Cu6NbVTe8 (P-4m2)

This crystal was built from Cu6TaVTe8 (P-4m2; itself a constructed crystal) by replacing Ta by Nb.

How was it computed?
VASP relaxed the cell in r2SCAN, with PBE PAW potentials (V_sv, Cu, Nb_sv, Te), a 500 eV cutoff, Gaussian smearing of 0.1 eV. That geometry also served for the hybrid HSE06 (VASP). A copy was also relaxed with PBEsol (GPAW) and the machine-learned potential MACE-MPA-0.

Computing times, on virtual CPUs of a shared Intel Xeon server
Method | k-points | One run
r2SCAN (VASP) | 4×4×6 | not given
r2SCAN (GPAW) | 4×4×6 | 10 min on 8 CPUs
PBEsol (GPAW) | 4×4×6 | 3.2 min on 8 CPUs
HSE06 (VASP) | 2×2×3 | not given
MACE-MPA-0 | n/a | under 1 s on 1 CPU
One run is the wall time to compute the 16-atom cell from scratch, at fixed geometry with those k-points, plus any analysis of its bands, orbitals and charges, which differs between methods.

Spin-orbit coupling is left out of the properties listed below, though the crystal holds Te.

Where are the atoms?
The crystal is tetragonal, P-4m2 (No. 115), with a = 8.394 Å, c = 5.936 Å. Its sites are V 1d (0, 0, 1/2); Cu 1a (0, 0, 0), 1b (1/2, 1/2, 0), 4i (0.250, 0.250, 1/2); Te 4j (0, 0.249, 0.251), 4k (1/2, 0.242, 0.242); Nb 1c (1/2, 1/2, 1/2).

What does the calculation predict?
Band gap (eV): r2SCAN gives 0.83, HSE06 gives 1.43, PBEsol gives 0.61
Formation energy (eV/atom): r2SCAN gives −0.340, PBEsol gives −0.236, MACE-MPA-0 gives −0.298
Volume per atom (Å³): r2SCAN gives 26.14, PBEsol gives 24.77, MACE-MPA-0 gives 27.03
Bulk modulus (GPa): MACE-MPA-0 gives 29
Harmonic-mean electron mass (m_e): r2SCAN gives 1.277, PBEsol gives 1.129
Harmonic-mean hole mass (m_e): r2SCAN gives 0.43, PBEsol gives 0.38

In r2SCAN the gap is indirect; the valence edge is mainly Te p and Cu d; the conduction edge is mainly V d.

What is known of its stability?
At 0 K, MACE-MPA-0 finds no imaginary vibration in a supercell of 32 atoms.